Relaxed structures from a DFT study of the etch step *ReF5 + *F → ReF6(g) (the Re is an adatom, and takes F from the terrace) on Re(0001) with 1.0 F per nm² on its terrace

They can include metastable forms and reference structures, such as a clean host or a free molecule. Learned potentials proposed many of the starting structures, and made any amorphous part.

A slab (F6Re65), relaxed in r2SCAN+rVV10 with the first 32 atoms held:
71
Lattice="11.006 0 0 -5.503 9.5315 0 0 0 22.5" pbc="T T F"
Re 0 1.589 6
Re 2.752 1.589 6
Re 5.503 1.589 6
Re 8.255 1.589 6
Re -1.376 3.971 6
Re 1.376 3.971 6
Re 4.127 3.971 6
Re 6.879 3.971 6
Re -2.752 6.354 6
Re 0 6.354 6
Re 2.752 6.354 6
Re 5.503 6.354 6
Re -4.127 8.737 6
Re -1.376 8.737 6
Re 1.376 8.737 6
Re 4.127 8.737 6
Re 1.376 0.794 8.226
Re 4.127 0.794 8.226
Re 6.879 0.794 8.226
Re 9.63 0.794 8.226
Re 0 3.177 8.226
Re 2.752 3.177 8.226
Re 5.503 3.177 8.226
Re 8.255 3.177 8.226
Re -1.376 5.56 8.226
Re 1.376 5.56 8.226
Re 4.127 5.56 8.226
Re 6.879 5.56 8.226
Re -2.752 7.943 8.226
Re 0 7.943 8.226
Re 2.752 7.943 8.226
Re 5.503 7.943 8.226
Re -0.004 1.589 10.503
Re 2.76 1.587 10.469
Re 5.51 1.598 10.5
Re 8.254 1.588 10.518
Re -1.391 3.965 10.525
Re 1.381 3.991 10.531
Re 4.133 3.965 10.535
Re -2.758 6.349 10.513
Re 0.008 6.347 10.529
Re 2.739 6.337 10.548
Re 5.51 6.34 10.465
Re -4.126 8.737 10.498
Re -1.367 8.733 10.5
Re 1.376 8.736 10.511
Re 4.124 8.738 10.501
Re 6.873 3.958 10.569
Re 1.35 0.749 12.571
Re 4.129 0.769 12.566
Re 6.863 0.822 12.594
Re 9.606 0.817 12.598
Re -0.044 3.164 12.569
Re -1.343 5.576 12.574
Re -2.731 7.937 12.596
Re 0.006 7.956 12.605
Re 2.743 7.998 12.583
Re 5.535 7.966 12.566
Re 2.643 3.053 12.677
Re 5.424 3.168 12.652
Re 8.253 3.201 12.709
Re 1.377 5.559 12.723
Re 6.925 5.564 12.654
Re 4.205 5.709 12.683
F 7.706 4.474 14.344
Re 3.361 4.412 14.655
F 2.366 2.692 14.827
F 5.105 3.408 14.8
F 4.303 6.159 14.829
F 1.645 5.396 14.892
F 3.453 4.36 16.545

A slab (F6Re65), relaxed in r2SCAN+rVV10 with the first 32 atoms held:
71
Lattice="11.006 0 0 -5.503 9.5315 0 0 0 22.5" pbc="T T F"
Re 0 1.589 6
Re 2.752 1.589 6
Re 5.503 1.589 6
Re 8.255 1.589 6
Re -1.376 3.971 6
Re 1.376 3.971 6
Re 4.127 3.971 6
Re 6.879 3.971 6
Re -2.752 6.354 6
Re 0 6.354 6
Re 2.752 6.354 6
Re 5.503 6.354 6
Re -4.127 8.737 6
Re -1.376 8.737 6
Re 1.376 8.737 6
Re 4.127 8.737 6
Re 1.376 0.794 8.226
Re 4.127 0.794 8.226
Re 6.879 0.794 8.226
Re 9.63 0.794 8.226
Re 0 3.177 8.226
Re 2.752 3.177 8.226
Re 5.503 3.177 8.226
Re 8.255 3.177 8.226
Re -1.376 5.56 8.226
Re 1.376 5.56 8.226
Re 4.127 5.56 8.226
Re 6.879 5.56 8.226
Re -2.752 7.943 8.226
Re 0 7.943 8.226
Re 2.752 7.943 8.226
Re 5.503 7.943 8.226
Re 0.001 1.588 10.517
Re 2.748 1.584 10.512
Re 5.501 1.584 10.489
Re 8.26 1.592 10.498
Re -1.372 3.969 10.507
Re 1.372 3.986 10.522
Re 4.12 3.968 10.455
Re 6.879 3.988 10.52
Re -2.768 6.343 10.525
Re 0.009 6.343 10.508
Re 2.744 6.346 10.541
Re -4.137 8.734 10.523
Re -1.385 8.736 10.496
Re 1.367 8.727 10.473
Re 4.139 8.717 10.527
Re 5.518 6.364 10.562
Re 1.375 0.791 12.606
Re 4.108 0.781 12.604
Re 6.856 0.837 12.567
Re 9.656 0.836 12.58
Re 5.521 3.134 12.554
Re 0.009 3.192 12.601
Re 2.751 3.16 12.569
Re 8.27 3.177 12.592
Re -1.352 5.563 12.575
Re -2.752 7.94 12.581
Re -0.031 7.948 12.572
Re 4.223 5.436 12.669
Re 1.401 5.581 12.682
Re 5.492 7.969 12.698
Re 2.683 8.099 12.679
Re 6.943 5.542 12.84
Re 3.479 6.777 14.648
F 6.994 5.626 14.732
F 4.293 4.973 14.814
F 1.737 5.784 14.823
F 2.635 8.581 14.813
F 5.182 7.788 14.859
F 3.401 6.751 16.537

A slab (F6Re65, net moment 1.1 μB), relaxed in r2SCAN+rVV10 with the first 32 atoms held:
71
Lattice="11.006 0 0 -5.503 9.5315 0 0 0 22.5" pbc="T T F"
Re 0 1.589 6
Re 2.752 1.589 6
Re 5.503 1.589 6
Re 8.255 1.589 6
Re -1.376 3.971 6
Re 1.376 3.971 6
Re 4.127 3.971 6
Re 6.879 3.971 6
Re -2.752 6.354 6
Re 0 6.354 6
Re 2.752 6.354 6
Re 5.503 6.354 6
Re -4.127 8.737 6
Re -1.376 8.737 6
Re 1.376 8.737 6
Re 4.127 8.737 6
Re 1.376 0.794 8.226
Re 4.127 0.794 8.226
Re 6.879 0.794 8.226
Re 9.63 0.794 8.226
Re 0 3.177 8.226
Re 2.752 3.177 8.226
Re 5.503 3.177 8.226
Re 8.255 3.177 8.226
Re -1.376 5.56 8.226
Re 1.376 5.56 8.226
Re 4.127 5.56 8.226
Re 6.879 5.56 8.226
Re -2.752 7.943 8.226
Re 0 7.943 8.226
Re 2.752 7.943 8.226
Re 5.503 7.943 8.226
Re 0.003 1.59 10.519
Re 2.748 1.584 10.512
Re 5.501 1.585 10.488
Re 8.263 1.591 10.498
Re -1.37 3.969 10.508
Re 1.376 3.987 10.526
Re 4.121 3.969 10.458
Re 6.882 3.988 10.52
Re -2.768 6.342 10.527
Re 0.011 6.343 10.51
Re 2.745 6.349 10.54
Re -4.136 8.734 10.526
Re -1.386 8.735 10.496
Re 1.366 8.729 10.473
Re 4.142 8.721 10.53
Re 5.519 6.366 10.567
Re 1.375 0.791 12.609
Re 4.107 0.781 12.603
Re 6.856 0.834 12.565
Re 9.657 0.839 12.581
Re 5.522 3.131 12.553
Re 0.011 3.194 12.602
Re 2.753 3.159 12.569
Re 8.271 3.173 12.592
Re -1.349 5.564 12.576
Re -2.753 7.942 12.583
Re -0.029 7.949 12.57
Re 4.235 5.431 12.652
Re 1.407 5.581 12.688
Re 5.489 7.964 12.706
Re 2.691 8.099 12.657
Re 6.946 5.54 12.839
F 7.037 5.618 14.73
Re 3.451 6.765 14.683
F 4.355 5.014 14.812
F 1.721 5.776 14.846
F 2.558 8.534 14.812
F 5.162 7.761 14.871
F 3.396 6.755 16.574

A slab (F6Re65), relaxed in r2SCAN+rVV10 with the first 32 atoms held:
71
Lattice="11.006 0 0 -5.503 9.5315 0 0 0 22.5" pbc="T T F"
Re 0 1.589 6
Re 2.752 1.589 6
Re 5.503 1.589 6
Re 8.255 1.589 6
Re -1.376 3.971 6
Re 1.376 3.971 6
Re 4.127 3.971 6
Re 6.879 3.971 6
Re -2.752 6.354 6
Re 0 6.354 6
Re 2.752 6.354 6
Re 5.503 6.354 6
Re -4.127 8.737 6
Re -1.376 8.737 6
Re 1.376 8.737 6
Re 4.127 8.737 6
Re 1.376 0.794 8.226
Re 4.127 0.794 8.226
Re 6.879 0.794 8.226
Re 9.63 0.794 8.226
Re 0 3.177 8.226
Re 2.752 3.177 8.226
Re 5.503 3.177 8.226
Re 8.255 3.177 8.226
Re -1.376 5.56 8.226
Re 1.376 5.56 8.226
Re 4.127 5.56 8.226
Re 6.879 5.56 8.226
Re -2.752 7.943 8.226
Re 0 7.943 8.226
Re 2.752 7.943 8.226
Re 5.503 7.943 8.226
Re -0.006 1.589 10.513
Re 2.762 1.585 10.47
Re 5.508 1.598 10.506
Re 8.256 1.589 10.516
Re -1.378 3.97 10.498
Re 1.382 3.991 10.541
Re 4.136 3.958 10.53
Re 6.864 3.982 10.539
Re -2.757 6.346 10.516
Re 0.01 6.348 10.521
Re 2.74 6.335 10.529
Re 5.529 6.328 10.483
Re -4.125 8.736 10.489
Re -1.37 8.735 10.488
Re 1.375 8.738 10.518
Re 4.126 8.739 10.503
Re 1.365 0.751 12.569
Re 4.135 0.775 12.567
Re 6.869 0.816 12.602
Re 9.625 0.798 12.61
Re -0.057 3.173 12.582
Re 8.232 3.173 12.584
Re -1.367 5.556 12.577
Re -2.72 7.934 12.583
Re -0.005 7.94 12.6
Re 2.734 7.986 12.58
Re 5.53 7.983 12.559
Re 2.652 3.061 12.673
Re 5.471 3.183 12.663
Re 1.37 5.564 12.719
Re 4.185 5.721 12.661
Re 6.916 5.576 12.835
Re 3.343 4.434 14.647
F 6.935 5.565 14.727
F 2.413 2.681 14.825
F 5.077 3.412 14.792
F 4.208 6.222 14.789
F 1.624 5.407 14.889
F 3.459 4.381 16.533

A slab (F6Re65, net moment 1.1 μB), relaxed in r2SCAN+rVV10 with the first 32 atoms held:
71
Lattice="11.006 0 0 -5.503 9.5315 0 0 0 22.5" pbc="T T F"
Re 0 1.589 6
Re 2.752 1.589 6
Re 5.503 1.589 6
Re 8.255 1.589 6
Re -1.376 3.971 6
Re 1.376 3.971 6
Re 4.127 3.971 6
Re 6.879 3.971 6
Re -2.752 6.354 6
Re 0 6.354 6
Re 2.752 6.354 6
Re 5.503 6.354 6
Re -4.127 8.737 6
Re -1.376 8.737 6
Re 1.376 8.737 6
Re 4.127 8.737 6
Re 1.376 0.794 8.226
Re 4.127 0.794 8.226
Re 6.879 0.794 8.226
Re 9.63 0.794 8.226
Re 0 3.177 8.226
Re 2.752 3.177 8.226
Re 5.503 3.177 8.226
Re 8.255 3.177 8.226
Re -1.376 5.56 8.226
Re 1.376 5.56 8.226
Re 4.127 5.56 8.226
Re 6.879 5.56 8.226
Re -2.752 7.943 8.226
Re 0 7.943 8.226
Re 2.752 7.943 8.226
Re 5.503 7.943 8.226
Re -0.007 1.59 10.514
Re 2.762 1.584 10.472
Re 5.506 1.599 10.509
Re 8.254 1.589 10.516
Re -1.38 3.97 10.498
Re 1.381 3.991 10.545
Re 4.135 3.96 10.529
Re 6.861 3.982 10.541
Re -2.757 6.345 10.517
Re 0.01 6.348 10.523
Re 2.739 6.337 10.533
Re 5.531 6.329 10.485
Re -4.125 8.737 10.488
Re -1.369 8.734 10.488
Re 1.373 8.739 10.52
Re 4.124 8.739 10.503
Re 1.365 0.749 12.568
Re 4.134 0.774 12.567
Re 6.867 0.817 12.603
Re 9.625 0.797 12.61
Re -0.061 3.172 12.583
Re 8.229 3.173 12.585
Re -1.368 5.557 12.579
Re 4.181 5.723 12.643
Re -2.718 7.934 12.583
Re -0.005 7.938 12.603
Re 2.734 7.987 12.58
Re 5.53 7.979 12.557
Re 2.643 3.058 12.655
Re 5.464 3.186 12.667
Re 1.372 5.562 12.728
Re 6.917 5.573 12.841
Re 3.355 4.427 14.681
F 6.94 5.562 14.732
F 2.381 2.705 14.818
F 5.076 3.409 14.815
F 4.237 6.197 14.789
F 1.635 5.4 14.898
F 3.441 4.386 16.57

A slab (F6Re65, net moment 1.1 μB), relaxed in r2SCAN+rVV10 with the first 32 atoms held:
71
Lattice="11.006 0 0 -5.503 9.5315 0 0 0 22.5" pbc="T T F"
Re 0 1.589 6
Re 2.752 1.589 6
Re 5.503 1.589 6
Re 8.255 1.589 6
Re -1.376 3.971 6
Re 1.376 3.971 6
Re 4.127 3.971 6
Re 6.879 3.971 6
Re -2.752 6.354 6
Re 0 6.354 6
Re 2.752 6.354 6
Re 5.503 6.354 6
Re -4.127 8.737 6
Re -1.376 8.737 6
Re 1.376 8.737 6
Re 4.127 8.737 6
Re 1.376 0.794 8.226
Re 4.127 0.794 8.226
Re 6.879 0.794 8.226
Re 9.63 0.794 8.226
Re 0 3.177 8.226
Re 2.752 3.177 8.226
Re 5.503 3.177 8.226
Re 8.255 3.177 8.226
Re -1.376 5.56 8.226
Re 1.376 5.56 8.226
Re 4.127 5.56 8.226
Re 6.879 5.56 8.226
Re -2.752 7.943 8.226
Re 0 7.943 8.226
Re 2.752 7.943 8.226
Re 5.503 7.943 8.226
Re -0.005 1.59 10.503
Re 2.76 1.586 10.471
Re 5.507 1.599 10.503
Re 8.252 1.589 10.519
Re -1.393 3.966 10.526
Re 1.379 3.992 10.534
Re 4.131 3.966 10.534
Re -2.758 6.349 10.514
Re 0.008 6.347 10.533
Re 5.512 6.341 10.465
Re -4.125 8.737 10.496
Re -1.367 8.732 10.5
Re 1.375 8.738 10.512
Re 4.122 8.738 10.501
Re 6.87 3.959 10.571
Re 2.738 6.339 10.551
Re 1.35 0.748 12.57
Re 4.129 0.769 12.566
Re 6.862 0.825 12.596
Re 9.606 0.816 12.599
Re -0.048 3.164 12.571
Re -1.344 5.578 12.577
Re -2.73 7.937 12.596
Re 0.005 7.955 12.607
Re 2.741 8.001 12.584
Re 5.536 7.964 12.563
Re 2.635 3.051 12.655
Re 5.419 3.17 12.659
Re 8.249 3.201 12.711
Re 1.378 5.556 12.732
Re 6.923 5.562 12.653
Re 4.201 5.717 12.663
F 7.705 4.473 14.346
Re 3.373 4.41 14.687
F 2.365 2.708 14.818
F 5.103 3.41 14.819
F 4.317 6.147 14.824
F 1.657 5.392 14.902
F 3.444 4.369 16.577

A slab (F6Re65), relaxed in r2SCAN+rVV10 with the first 32 atoms held:
71
Lattice="11.006 0 0 -5.503 9.5315 0 0 0 22.5" pbc="T T F"
Re 0 1.589 6
Re 2.752 1.589 6
Re 5.503 1.589 6
Re 8.255 1.589 6
Re -1.376 3.971 6
Re 1.376 3.971 6
Re 4.127 3.971 6
Re 6.879 3.971 6
Re -2.752 6.354 6
Re 0 6.354 6
Re 2.752 6.354 6
Re 5.503 6.354 6
Re -4.127 8.737 6
Re -1.376 8.737 6
Re 1.376 8.737 6
Re 4.127 8.737 6
Re 1.376 0.794 8.226
Re 4.127 0.794 8.226
Re 6.879 0.794 8.226
Re 9.63 0.794 8.226
Re 0 3.177 8.226
Re 2.752 3.177 8.226
Re 5.503 3.177 8.226
Re 8.255 3.177 8.226
Re -1.376 5.56 8.226
Re 1.376 5.56 8.226
Re 4.127 5.56 8.226
Re 6.879 5.56 8.226
Re -2.752 7.943 8.226
Re 0 7.943 8.226
Re 2.752 7.943 8.226
Re 5.503 7.943 8.226
Re -0.003 1.59 10.513
Re 2.745 1.584 10.517
Re 5.501 1.584 10.501
Re 8.256 1.59 10.517
Re 4.094 3.947 10.491
Re -1.376 3.969 10.517
Re 6.881 3.97 10.498
Re 0.012 6.349 10.509
Re -2.748 6.359 10.501
Re 2.753 6.353 10.53
Re 5.508 6.395 10.491
Re -4.127 8.745 10.517
Re -1.376 8.737 10.499
Re 1.386 8.729 10.509
Re 1.393 3.967 10.551
Re 4.139 8.725 10.551
Re 1.363 0.802 12.608
Re 4.098 0.804 12.603
Re 6.869 0.804 12.587
Re 9.631 0.817 12.6
Re 5.532 3.127 12.563
Re -0.019 3.164 12.6
Re 8.253 3.178 12.605
Re 4.285 5.469 12.594
Re -1.389 5.564 12.587
Re 6.937 5.56 12.563
Re -2.775 7.963 12.604
Re -0.037 7.964 12.566
Re 2.738 3.215 12.712
Re 1.324 5.576 12.679
Re 5.464 7.935 12.713
Re 2.712 7.98 12.678
F 2.739 4.071 14.747
F 4.796 5.173 14.719
Re 3.09 6.16 14.714
F 4.722 7.505 14.747
F 1.173 5.843 14.89
F 2.404 7.979 14.89
F 3.287 6.047 16.614

A slab (F6Re65), relaxed in r2SCAN+rVV10 with the first 32 atoms held:
71
Lattice="11.006 0 0 -5.503 9.5315 0 0 0 22.5" pbc="T T F"
Re 0 1.589 6
Re 2.752 1.589 6
Re 5.503 1.589 6
Re 8.255 1.589 6
Re -1.376 3.971 6
Re 1.376 3.971 6
Re 4.127 3.971 6
Re 6.879 3.971 6
Re -2.752 6.354 6
Re 0 6.354 6
Re 2.752 6.354 6
Re 5.503 6.354 6
Re -4.127 8.737 6
Re -1.376 8.737 6
Re 1.376 8.737 6
Re 4.127 8.737 6
Re 1.376 0.794 8.226
Re 4.127 0.794 8.226
Re 6.879 0.794 8.226
Re 9.63 0.794 8.226
Re 0 3.177 8.226
Re 2.752 3.177 8.226
Re 5.503 3.177 8.226
Re 8.255 3.177 8.226
Re -1.376 5.56 8.226
Re 1.376 5.56 8.226
Re 4.127 5.56 8.226
Re 6.879 5.56 8.226
Re -2.752 7.943 8.226
Re 0 7.943 8.226
Re 2.752 7.943 8.226
Re 5.503 7.943 8.226
Re -0.038 6.378 10.422
Re -0.007 1.592 10.527
Re 2.742 1.604 10.521
Re 5.509 1.584 10.508
Re 8.255 1.589 10.526
Re -1.363 3.959 10.52
Re 4.123 3.973 10.544
Re 6.885 3.968 10.507
Re -2.766 6.355 10.509
Re 2.757 6.364 10.55
Re 5.485 6.355 10.52
Re -4.134 8.741 10.51
Re -1.384 8.749 10.509
Re 1.393 8.733 10.519
Re 4.121 8.741 10.526
Re 1.37 3.96 10.551
Re 1.374 0.785 12.598
Re 4.147 0.777 12.59
Re 6.897 0.776 12.606
Re 9.638 0.791 12.599
Re 5.554 3.148 12.576
Re 8.28 3.171 12.606
Re -1.392 5.576 12.554
Re 1.328 5.583 12.564
Re 6.904 5.552 12.589
Re -0.02 7.948 12.554
Re 5.509 7.95 12.597
Re -2.767 7.952 12.612
Re 2.832 3.135 12.711
Re 0.006 3.173 12.712
Re 4.206 5.512 12.708
Re 2.757 7.936 12.706
Re 2.388 4.982 14.736
F 0.783 3.622 14.764
F 0.683 5.96 14.751
F 2.76 7.038 14.776
F 3.101 3.162 14.906
F 4.323 5.266 14.903
F 2.175 5.089 16.629
